Relaxed structures from a DFT study of Ga on Al's site in YAl3N4 (Cm)

They can include metastable forms and reference structures, such as a clean host or a free molecule. Learned potentials proposed many of the starting structures, and made any amorphous part.

A periodic cell (Al26GaN36Y9, charge -2), relaxed in HSE06:
72
Lattice="0 -9.8123 0 9.1326 0 5.0285 -8.6343 -4.9061 5.0669" pbc="T T T"
Y -0.022 -9.812 0.082
N 0.131 -4.906 1.284
N 0.143 -8.128 1.369
N 0.137 -1.688 1.359
Al 1.833 -4.902 2.045
Al 1.876 -8.137 2.105
Al 1.865 -1.665 2.105
Al -1.491 -8.117 2.277
Al -1.496 -1.704 2.27
Al -1.33 -4.907 2.434
N -1.996 -9.817 2.749
N 4.697 -8.181 3.36
N -1.235 -6.564 3.404
N 4.701 -4.909 3.446
N -1.239 -3.248 3.405
N 4.69 -1.637 3.365
N 1.204 -4.895 3.904
N 1.464 -8.062 3.957
N 7.182 -6.552 3.955
N -4.59 -6.513 3.978
N -4.593 -3.298 3.973
N 1.43 -1.709 3.958
N -4.594 -9.81 4.052
Al 6.29 -8.152 4.404
Al 0.404 -6.573 4.43
Al 0.399 -3.225 4.432
Al 6.287 -1.663 4.404
Al -5.45 -11.444 4.52
Ga 0.38 -9.778 4.544
Al -5.451 -8.179 4.522
Al -5.524 -4.906 4.498
Al 6.309 -4.906 4.473
Y -2.495 -9.816 4.929
Y 3.123 -4.916 4.975
Y -2.674 -13.07 5.062
Y 3.325 -11.447 5.119
Y 3.346 -8.182 5.127
Y -2.667 -6.563 5.063
N 5.883 -8.003 6.309
N 5.883 -1.817 6.307
N -2.541 -11.403 6.371
N -2.548 -8.23 6.374
N 3.304 -6.472 6.393
N -2.557 -4.911 6.385
N 3.299 -3.349 6.382
N -5.799 -11.431 6.525
N 3.449 -9.821 6.478
N -5.804 -8.187 6.529
N 0.093 -6.549 6.532
N -5.841 -4.904 6.508
N 6.028 -4.907 6.503
N 0.092 -3.263 6.533
N 0.195 -9.816 7.05
Al 5.019 -6.477 7.102
Al 5.015 -3.337 7.097
Al -0.85 -11.405 7.189
Al 5.272 -9.818 7.184
Al -0.852 -8.225 7.182
Al -0.858 -4.908 7.156
Al -4.032 -11.424 7.48
Al -4.036 -8.205 7.481
Al 1.868 -6.531 7.526
Al -4.068 -4.91 7.473
Al 1.869 -3.291 7.526
Al 1.993 -9.819 7.633
N 2.101 -11.512 8.544
N 2.102 -8.125 8.542
N 1.962 -4.911 8.544
N -1.455 -8.167 9.017
N -1.428 -4.907 9.023
Y 0.514 -11.448 10.029
Y 0.511 -8.179 10.023

A periodic cell (Al26GaN36Y9, charge +1, net moment 1 μB), relaxed in HSE06:
72
Lattice="0 -9.8123 0 9.1326 0 5.0285 -8.6343 -4.9061 5.0669" pbc="T T T"
Y 0.004 -9.814 0.021
N 0.119 -4.908 1.326
N 0.129 -8.169 1.366
N 0.13 -1.647 1.361
Al 1.867 -8.163 2.088
Al 1.828 -4.905 2.079
Al 1.866 -1.648 2.085
Al -1.398 -8.088 2.387
Al -1.357 -4.909 2.445
Al -1.394 -1.729 2.385
N -1.157 -9.815 3.26
N 4.708 -8.169 3.405
N -1.241 -6.541 3.449
N 4.702 -4.909 3.432
N -1.241 -3.276 3.449
N 4.709 -1.648 3.406
N 1.322 -8.124 3.949
N 1.262 -4.904 3.946
N 1.32 -1.683 3.947
N -4.558 -9.811 3.986
N -4.643 -6.532 3.971
N -4.643 -3.275 3.97
Al 6.32 -8.172 4.431
Al 6.32 -1.636 4.433
Al -5.503 -11.437 4.48
Ga 0.493 -9.81 4.501
Al -5.501 -8.184 4.48
Al 0.384 -6.528 4.473
Al -5.54 -4.904 4.475
Al 6.317 -4.905 4.456
Al 0.385 -3.281 4.472
Y -2.577 -9.808 5.007
Y 3.246 -8.171 5.046
Y 3.194 -4.908 5.027
Y 3.244 -1.643 5.043
Y -2.728 -13.086 5.066
Y -2.728 -6.541 5.066
N -2.58 -11.407 6.37
N 3.353 -9.814 6.382
N -2.581 -8.217 6.372
N 3.338 -6.531 6.381
N -2.571 -4.907 6.401
N 3.338 -3.282 6.379
N -5.836 -11.44 6.515
N 0.082 -9.811 6.538
N -5.835 -8.182 6.516
N 5.997 -8.161 6.483
N 0.087 -6.545 6.512
N -5.844 -4.905 6.525
N 6.014 -4.905 6.498
N 0.087 -3.264 6.512
N 5.999 -1.649 6.484
Al -0.875 -11.455 7.145
Al 5.052 -9.812 7.123
Al -0.874 -8.167 7.144
Al 5.036 -6.521 7.129
Al -0.863 -4.904 7.143
Al 5.036 -3.289 7.128
Al -4.058 -11.43 7.492
Al 1.884 -9.815 7.498
Al -4.058 -8.199 7.493
Al 1.868 -6.546 7.497
Al -4.055 -4.908 7.506
Al 1.868 -3.272 7.496
N 2.011 -11.442 8.482
N 2.012 -8.188 8.482
N 1.967 -4.909 8.491
N -1.417 -11.444 9.008
N -1.418 -8.175 9.008
N -1.415 -4.903 9.018
Y 0.517 -11.453 10.08
Y 0.516 -8.175 10.077

A periodic cell (Al26GaN36Y9, charge +2), relaxed in HSE06:
72
Lattice="0 -9.8123 0 9.1326 0 5.0285 -8.6343 -4.9061 5.0669" pbc="T T T"
N 0.119 -4.975 1.311
N 0.131 -1.754 1.26
N 0.104 -8.232 1.389
Al 1.831 -1.636 1.947
Al 1.852 -8.163 2.101
Al 1.825 -4.897 2.079
Al -1.433 -7.875 2.222
Al -1.373 -4.963 2.409
Al -1.295 -1.908 2.4
N 4.73 -8.134 3.368
N 4.711 -4.905 3.435
N -1.214 -6.573 3.47
N -1.273 -3.455 3.455
N 4.638 -1.637 3.466
N -0.532 -10.679 3.83
N 0.894 -11.325 3.905
N -4.507 -9.797 3.973
N 1.395 -8.026 4.001
N -4.628 -6.496 3.996
N 1.289 -4.85 3.964
N -4.634 -3.263 3.965
N 7.161 -3.231 3.961
Al 6.341 -8.152 4.365
Al -5.456 -11.417 4.495
Al -5.452 -8.165 4.503
Al 0.414 -6.466 4.508
Al -5.536 -4.874 4.483
Al 6.313 -4.904 4.461
Al 0.275 -3.35 4.526
Al 6.27 -1.62 4.486
Ga 0.564 -9.498 4.847
Y 2.984 -11.44 4.929
Y -2.442 -9.834 4.894
Y -8.538 -11.505 5.019
Y 3.231 -4.876 5.038
Y 9.098 -0.05 5.031
Y -2.734 -13.06 5.082
Y 3.353 -8.124 5.059
Y -2.716 -6.523 5.075
N 3.359 -9.864 6.305
N -2.57 -8.245 6.33
N 3.356 -3.183 6.325
N -2.571 -11.335 6.354
N 3.344 -6.495 6.398
N -2.581 -4.893 6.414
N -5.842 -11.437 6.511
N -5.821 -8.17 6.545
N 5.986 -8.157 6.503
N 0.082 -6.514 6.53
N -5.857 -4.897 6.539
N 6 -4.908 6.486
N 0.083 -3.233 6.52
N 6.091 -1.623 6.582
N 0.142 -9.727 6.723
Al -0.876 -11.41 7.149
Al 5.046 -9.853 7.114
Al 5.044 -3.248 7.13
Al -0.924 -8.114 7.19
Al 5.011 -6.476 7.167
Al -0.878 -4.886 7.157
Al -4.057 -11.387 7.464
Al 1.975 -9.784 7.548
Al -4.033 -8.202 7.497
Al 1.884 -6.517 7.514
Al -4.061 -4.903 7.52
Al 1.915 -3.239 7.497
N 2.083 -11.415 8.481
N 2.094 -8.155 8.493
N 1.976 -4.864 8.496
N -1.451 -14.711 9.02
N -1.379 -11.43 9.02
Y 0.51 -8.276 9.998

A periodic cell (Al26GaN36Y9, charge +1, net moment 1 μB), relaxed in HSE06:
72
Lattice="0 -9.8123 0 9.1326 0 5.0285 -8.6343 -4.9061 5.0669" pbc="T T T"
N 0.133 -4.942 1.294
N 0.142 -1.742 1.261
N 0.081 -8.241 1.434
Al 1.838 -1.645 1.966
Al 1.838 -8.169 2.111
Al 1.831 -4.892 2.069
Al -1.483 -8.024 2.379
Al -1.367 -4.948 2.391
Al -1.279 -1.869 2.412
N 4.717 -8.15 3.356
N -1.195 -6.503 3.434
N 4.708 -4.912 3.424
N -1.268 -3.438 3.436
N 4.645 -1.644 3.461
N 0.971 -11.392 3.918
N -0.446 -10.743 3.866
N -4.53 -9.798 3.984
N 1.413 -8.021 4.013
N -4.621 -6.492 3.977
N 1.301 -4.849 3.953
N -4.638 -3.257 3.968
N 7.159 -3.226 3.951
Al 6.323 -8.136 4.385
Al 6.31 -4.9 4.449
Al -5.477 -11.419 4.501
Al -5.452 -8.16 4.496
Al 0.412 -6.455 4.48
Al -5.535 -4.877 4.482
Al 0.287 -3.347 4.515
Al 6.277 -1.613 4.481
Ga 0.54 -9.478 4.834
Y -2.457 -9.851 4.881
Y 3.015 -11.425 4.952
Y -2.692 -6.555 5.034
Y 3.23 -4.856 5.032
Y -2.724 -13.084 5.071
Y -8.581 -11.52 5.073
Y 3.378 -8.119 5.085
Y 9.093 -0.03 5.051
N 3.365 -9.855 6.336
N -2.569 -8.262 6.325
N 3.346 -3.18 6.345
N -2.569 -11.38 6.357
N 5.928 -8.102 6.404
N 3.327 -6.463 6.396
N -2.585 -4.928 6.396
N -5.849 -11.44 6.513
N -5.81 -8.169 6.535
N 0.079 -6.515 6.527
N -5.857 -4.903 6.537
N 5.993 -4.88 6.468
N 0.081 -3.247 6.52
N 6.091 -1.612 6.569
N 0.148 -9.727 6.723
Al -0.877 -11.417 7.146
Al 5.079 -9.808 7.121
Al 5.017 -6.461 7.133
Al 5.045 -3.232 7.129
Al -0.924 -8.119 7.18
Al -0.888 -4.893 7.156
Al -4.056 -11.406 7.458
Al -4.028 -8.205 7.487
Al 1.873 -6.506 7.511
Al -4.061 -4.912 7.507
Al 1.897 -3.239 7.508
Al 1.968 -9.789 7.561
N 2.045 -11.421 8.509
N 2.093 -8.145 8.487
N 1.969 -4.863 8.508
N -1.453 -14.701 9.017
N -1.385 -11.42 9.009
Y 0.51 -8.254 9.988

A periodic cell (Al26GaN36Y9, charge +2), relaxed in DD-RSH-CAM:
72
Lattice="0 -9.8123 0 9.1326 0 5.0285 -8.6343 -4.9061 5.0669" pbc="T T T"
N 0.118 -4.967 1.309
N 0.13 -1.746 1.259
N 0.101 -8.217 1.383
Al 1.826 -1.634 1.948
Al 1.845 -8.159 2.1
Al 1.821 -4.895 2.08
Al -1.432 -7.856 2.216
Al -1.368 -4.956 2.41
Al -1.287 -1.907 2.406
N 4.731 -8.137 3.371
N 4.713 -4.906 3.435
N -1.212 -6.565 3.468
N -1.269 -3.454 3.455
N 4.644 -1.637 3.467
N -0.532 -10.688 3.835
N 0.895 -11.331 3.911
N -4.51 -9.798 3.974
N 1.394 -8.026 4.002
N -4.628 -6.496 3.994
N 1.288 -4.852 3.965
N -4.635 -3.264 3.966
N 7.163 -3.232 3.959
Al 6.341 -8.153 4.358
Al -5.459 -11.419 4.492
Al -5.455 -8.164 4.498
Al 0.414 -6.468 4.504
Al -5.537 -4.875 4.48
Al 6.312 -4.904 4.457
Al 0.275 -3.352 4.524
Al 6.275 -1.621 4.481
Ga 0.564 -9.508 4.845
Y 2.994 -11.44 4.934
Y -2.449 -9.841 4.904
Y -8.54 -11.493 5.013
Y 3.229 -4.877 5.037
Y 9.098 -0.041 5.031
Y -2.734 -13.065 5.079
Y 3.351 -8.125 5.059
Y -2.716 -6.53 5.073
N 3.361 -9.861 6.307
N -2.57 -8.246 6.332
N 3.356 -3.187 6.326
N -2.573 -11.345 6.356
N 3.345 -6.494 6.396
N -2.585 -4.898 6.41
N -5.842 -11.435 6.515
N -5.823 -8.167 6.549
N 5.989 -8.153 6.508
N 0.08 -6.516 6.532
N -5.862 -4.895 6.544
N 6.001 -4.908 6.489
N 0.08 -3.238 6.521
N 6.093 -1.625 6.587
N 0.141 -9.73 6.725
Al -0.878 -11.414 7.149
Al 5.048 -9.853 7.117
Al 5.041 -3.248 7.131
Al -0.924 -8.118 7.189
Al 5.008 -6.472 7.166
Al -0.885 -4.889 7.155
Al -4.054 -11.391 7.468
Al 1.977 -9.785 7.548
Al -4.031 -8.203 7.499
Al 1.889 -6.518 7.514
Al -4.057 -4.904 7.52
Al 1.919 -3.243 7.497
N 2.085 -11.417 8.479
N 2.093 -8.157 8.492
N 1.978 -4.866 8.497
N -1.449 -14.71 9.017
N -1.38 -11.432 9.018
Y 0.51 -8.267 9.999

A periodic cell (Al26GaN36Y9, charge +1, net moment 1 μB), relaxed in DD-RSH-CAM:
72
Lattice="0 -9.8123 0 9.1326 0 5.0285 -8.6343 -4.9061 5.0669" pbc="T T T"
Y -0.039 -0.023 0.022
N 0.132 -4.937 1.292
N 0.14 -1.737 1.259
N 0.08 -8.228 1.427
Al 1.833 -1.643 1.967
Al 1.833 -8.165 2.11
Al 1.827 -4.89 2.069
Al -1.477 -8.006 2.376
Al -1.362 -4.943 2.393
Al -1.272 -1.872 2.416
N 4.72 -8.152 3.36
N -1.193 -6.495 3.434
N 4.71 -4.912 3.425
N -1.265 -3.439 3.437
N 4.65 -1.643 3.463
N 0.972 -11.397 3.921
N -0.446 -10.75 3.865
N 7.161 -3.228 3.95
N -4.534 -9.799 3.983
N 1.412 -8.02 4.012
N -4.622 -6.493 3.976
N 1.301 -4.85 3.953
N -4.637 -3.258 3.968
Al 6.323 -8.138 4.383
Al 6.309 -4.9 4.447
Al -5.479 -11.421 4.498
Al -5.456 -8.159 4.492
Al 0.412 -6.455 4.476
Al -5.536 -4.878 4.48
Al 0.287 -3.347 4.512
Al 6.28 -1.614 4.477
Ga 0.538 -9.486 4.83
Y -2.468 -9.852 4.891
Y 3.021 -11.427 4.955
Y -2.691 -6.56 5.032
Y 3.228 -4.858 5.031
Y -2.722 -13.087 5.068
Y -8.581 -11.51 5.066
Y 3.375 -8.119 5.082
N 3.364 -9.853 6.335
N -2.57 -8.261 6.329
N 3.346 -3.184 6.345
N -2.569 -11.387 6.358
N 5.931 -8.103 6.41
N 3.327 -6.465 6.395
N -2.588 -4.93 6.394
N -5.848 -11.438 6.516
N -5.812 -8.166 6.539
N 0.078 -6.516 6.531
N -5.86 -4.901 6.542
N 5.994 -4.882 6.47
N 0.079 -3.25 6.521
N 6.092 -1.614 6.573
N 0.146 -9.728 6.724
Al -0.88 -11.42 7.146
Al 5.077 -9.81 7.122
Al 5.014 -6.461 7.132
Al 5.043 -3.234 7.13
Al -0.925 -8.122 7.18
Al -0.893 -4.896 7.154
Al -4.051 -11.408 7.461
Al -4.027 -8.205 7.49
Al 1.878 -6.507 7.511
Al -4.057 -4.912 7.508
Al 1.902 -3.241 7.509
Al 1.969 -9.79 7.559
N 2.048 -11.421 8.506
N 2.093 -8.147 8.487
N 1.972 -4.865 8.509
N -1.451 -14.701 9.016
N -1.387 -11.422 9.008
Y 0.51 -8.247 9.989

A periodic cell (Al26GaN36Y9), relaxed in DD-RSH-CAM:
72
Lattice="0 -9.8123 0 9.1326 0 5.0285 -8.6343 -4.9061 5.0669" pbc="T T T"
N 0.141 -8.175 1.332
N 0.144 -4.908 1.328
N 0.14 -1.64 1.333
Al 1.85 -8.166 2.068
Al 1.846 -4.905 2.074
Al 1.85 -1.645 2.067
Al -1.347 -8.17 2.43
Al -1.331 -4.909 2.443
Al -1.347 -1.646 2.431
N -1.262 -9.814 3.396
N 4.711 -8.18 3.42
N -1.218 -6.544 3.433
N 4.708 -4.907 3.425
N -1.217 -3.272 3.433
N 4.711 -1.636 3.42
N 1.316 -8.128 3.932
N 1.283 -4.904 3.945
N 1.316 -1.68 3.932
N -4.641 -9.81 3.961
N -4.633 -6.539 3.96
N -4.633 -3.272 3.96
Al 6.32 -8.175 4.443
Al 6.317 -4.905 4.449
Al 6.321 -1.636 4.442
Al -5.523 -11.45 4.474
Ga 0.398 -9.811 4.463
Al -5.525 -8.173 4.474
Al 0.398 -6.531 4.451
Al -5.525 -4.906 4.47
Al 0.398 -3.278 4.451
Y -2.716 -9.819 5.044
Y 3.223 -8.172 5.037
Y -2.708 -6.544 5.047
Y 3.209 -4.909 5.029
Y -2.709 -3.266 5.046
Y 3.223 -1.642 5.037
Y -8.626 -4.908 5.064
N -2.57 -11.449 6.385
N 3.349 -9.814 6.376
N -2.569 -8.179 6.383
N 3.351 -6.539 6.373
N -2.568 -4.906 6.383
N 3.351 -3.277 6.372
N -5.817 -11.444 6.516
N -5.817 -8.179 6.516
N 6.011 -8.174 6.485
N 0.098 -6.541 6.508
N -5.824 -4.906 6.521
N 6.023 -4.906 6.496
N 0.098 -3.27 6.509
N 6.012 -1.638 6.484
N 0.095 -9.811 6.567
Al -0.873 -11.45 7.14
Al 5.054 -9.813 7.12
Al -0.873 -8.173 7.14
Al 5.053 -6.537 7.116
Al -0.868 -4.905 7.134
Al 5.053 -3.274 7.116
Al -4.042 -11.448 7.502
Al 1.887 -9.814 7.502
Al -4.041 -8.18 7.502
Al 1.88 -6.542 7.49
Al -4.042 -4.908 7.499
Al 1.881 -3.273 7.49
N 2.003 -11.452 8.481
N 2.001 -8.176 8.481
N 1.995 -4.908 8.479
N -1.426 -11.447 9.007
N -1.426 -8.175 9.007
N -1.423 -4.904 9.006
Y 0.503 -11.45 10.085
Y 0.503 -8.177 10.086

A periodic cell (Al26GaN36Y9, charge -1, net moment 1 μB), relaxed in DD-RSH-CAM:
72
Lattice="0 -9.8123 0 9.1326 0 5.0285 -8.6343 -4.9061 5.0669" pbc="T T T"
Y -0.024 -9.812 0.07
N 0.129 -4.907 1.307
N 0.142 -8.146 1.375
N 0.14 -1.667 1.373
Al 1.859 -8.162 2.114
Al 1.829 -4.904 2.063
Al 1.856 -1.646 2.114
Al -1.47 -8.122 2.306
Al -1.471 -1.696 2.304
Al -1.335 -4.908 2.442
N -1.921 -9.815 2.85
N 4.707 -8.173 3.372
N -1.232 -6.561 3.417
N 4.713 -4.908 3.434
N -1.233 -3.255 3.417
N 4.705 -1.642 3.373
N 1.228 -4.902 3.925
N -4.616 -9.81 4.043
N 1.396 -8.125 3.991
N -4.62 -6.523 3.968
N -4.62 -3.286 3.967
N 1.387 -1.675 3.991
Al 6.308 -8.145 4.398
Al 6.307 -1.665 4.398
Al -5.485 -11.444 4.506
Al -5.485 -8.179 4.506
Al 0.393 -6.561 4.45
Al -5.535 -4.906 4.492
Al 6.321 -4.905 4.453
Al 0.391 -3.246 4.45
Ga 0.497 -9.804 4.653
Y -2.57 -9.811 4.959
Y 3.154 -4.91 4.988
Y 3.336 -11.444 5.11
Y 3.342 -8.185 5.114
Y -2.694 -6.554 5.051
Y -2.696 -3.264 5.051
N 5.917 -8.026 6.328
N 5.917 -1.789 6.327
N -2.546 -11.419 6.368
N -2.547 -8.208 6.37
N 3.308 -6.487 6.386
N -2.562 -4.908 6.379
N 3.307 -3.331 6.383
N -5.82 -11.443 6.539
N 3.458 -9.817 6.459
N -5.822 -8.179 6.539
N 0.094 -6.543 6.525
N -5.838 -4.905 6.526
N 6.022 -4.906 6.497
N 0.093 -3.268 6.525
N 0.192 -9.813 6.768
Al 5.021 -6.488 7.099
Al -0.867 -4.906 7.146
Al 5.02 -3.325 7.097
Al -0.852 -11.432 7.157
Al 5.287 -9.814 7.187
Al -0.853 -8.192 7.156
Al -4.033 -11.43 7.478
Al -4.035 -8.199 7.479
Al 1.869 -6.531 7.518
Al -4.053 -4.908 7.482
Al 1.869 -3.288 7.518
Al 1.989 -9.817 7.584
N 2.053 -11.48 8.521
N 2.053 -8.153 8.52
N 1.961 -4.909 8.536
N -1.415 -11.44 8.998
N -1.415 -8.181 8.997
N -1.426 -4.905 9.013
Y 0.519 -11.455 10.07
Y 0.519 -8.169 10.07

A periodic cell (Al26GaN36Y9, charge -2), relaxed in DD-RSH-CAM:
72
Lattice="0 -9.8123 0 9.1326 0 5.0285 -8.6343 -4.9061 5.0669" pbc="T T T"
Y -0.019 -9.812 0.076
N 0.131 -4.906 1.282
N 0.139 -8.132 1.366
N 0.134 -1.685 1.357
Al 1.83 -4.902 2.044
Al 1.872 -8.136 2.104
Al 1.861 -1.666 2.103
Al -1.492 -8.122 2.278
Al -1.497 -1.699 2.271
Al -1.327 -4.907 2.431
N -2.005 -9.817 2.752
N 4.702 -8.181 3.363
N -1.233 -6.564 3.401
N 4.701 -4.909 3.446
N -1.237 -3.248 3.402
N 4.695 -1.636 3.368
N 1.206 -4.895 3.904
N -4.601 -9.81 4.049
N 1.464 -8.063 3.955
N 7.181 -6.552 3.955
N -4.588 -6.514 3.977
N -4.59 -3.296 3.972
N 1.432 -1.711 3.956
Al 6.291 -8.15 4.404
Al 0.405 -6.573 4.423
Al 0.399 -3.226 4.425
Al 6.288 -1.664 4.404
Al -5.453 -11.445 4.517
Ga 0.386 -9.78 4.548
Al -5.455 -8.178 4.519
Al -5.52 -4.906 4.496
Al 6.306 -4.906 4.469
Y -2.507 -9.816 4.933
Y 3.124 -4.916 4.976
Y -2.67 -13.068 5.061
Y 3.328 -11.448 5.119
Y 3.348 -8.18 5.126
Y -2.664 -6.564 5.062
N 5.882 -8.003 6.31
N 5.882 -1.817 6.307
N -2.542 -11.404 6.373
N -2.548 -8.228 6.375
N 3.306 -6.472 6.392
N -2.557 -4.91 6.381
N 3.301 -3.348 6.382
N -5.801 -11.432 6.527
N 3.442 -9.82 6.474
N -5.805 -8.187 6.531
N 0.094 -6.548 6.537
N -5.839 -4.905 6.511
N 6.026 -4.907 6.504
N 0.093 -3.263 6.538
N 0.193 -9.816 7.06
Al 5.019 -6.477 7.1
Al 5.014 -3.336 7.095
Al -0.852 -11.404 7.192
Al 5.269 -9.818 7.184
Al -0.855 -8.226 7.186
Al -0.862 -4.907 7.155
Al -4.029 -11.426 7.482
Al -4.033 -8.203 7.483
Al 1.875 -6.531 7.528
Al -4.061 -4.91 7.475
Al 1.876 -3.291 7.527
Al 1.992 -9.819 7.635
N 2.101 -11.512 8.547
N 2.101 -8.125 8.545
N 1.97 -4.91 8.544
N -1.456 -8.167 9.018
N -1.428 -4.906 9.023
Y 0.512 -11.449 10.03
Y 0.51 -8.178 10.024

A periodic cell (Al26GaN36Y9, charge +1, net moment 1 μB), relaxed in DD-RSH-CAM:
72
Lattice="0 -9.8123 0 9.1326 0 5.0285 -8.6343 -4.9061 5.0669" pbc="T T T"
Y -0.003 -9.814 0.014
N 0.117 -4.908 1.324
N 0.123 -8.17 1.361
N 0.125 -1.647 1.357
Al 1.855 -8.164 2.085
Al 1.823 -4.905 2.077
Al 1.855 -1.647 2.083
Al -1.397 -8.074 2.378
Al -1.352 -4.907 2.448
Al -1.393 -1.74 2.377
N -1.162 -9.813 3.269
N 4.713 -8.167 3.404
N 4.705 -4.907 3.435
N 4.714 -1.647 3.404
N -1.24 -6.541 3.452
N -1.24 -3.273 3.452
N 1.26 -4.904 3.946
N -4.56 -9.811 3.982
N 1.323 -8.125 3.952
N -4.644 -6.532 3.971
N -4.644 -3.277 3.971
N 1.321 -1.683 3.951
Al 6.32 -8.172 4.422
Al 6.321 -1.638 4.423
Al -5.503 -11.44 4.479
Ga 0.504 -9.81 4.53
Al -5.502 -8.182 4.479
Al 0.383 -6.529 4.471
Al -5.543 -4.905 4.475
Al 6.316 -4.905 4.455
Al 0.383 -3.281 4.471
Y -2.586 -9.813 5.004
Y 3.251 -8.165 5.041
Y 3.191 -4.907 5.024
Y 3.249 -1.649 5.04
Y -2.731 -13.086 5.066
Y -2.732 -6.54 5.066
N -2.579 -11.407 6.367
N 3.351 -9.814 6.372
N -2.58 -8.219 6.367
N 3.34 -6.529 6.378
N -2.571 -4.907 6.398
N 3.34 -3.285 6.377
N -5.836 -11.441 6.518
N 0.084 -9.811 6.549
N -5.836 -8.182 6.519
N 5.998 -8.16 6.489
N 0.086 -6.546 6.516
N -5.846 -4.905 6.531
N 6.015 -4.905 6.506
N 0.086 -3.265 6.516
N 6 -1.65 6.49
Al -0.879 -11.456 7.147
Al 5.045 -9.812 7.12
Al -0.879 -8.167 7.146
Al 5.031 -6.519 7.131
Al -0.867 -4.905 7.141
Al 5.031 -3.292 7.131
Al -4.053 -11.427 7.493
Al 1.896 -9.813 7.502
Al -4.053 -8.2 7.493
Al 1.876 -6.544 7.498
Al -4.051 -4.907 7.505
Al 1.876 -3.271 7.498
N 2.018 -11.439 8.483
N 2.018 -8.187 8.483
N 1.971 -4.907 8.494
N -1.416 -11.445 9.009
N -1.417 -8.177 9.009
N -1.421 -4.904 9.015
Y 0.521 -11.45 10.077
Y 0.52 -8.179 10.075
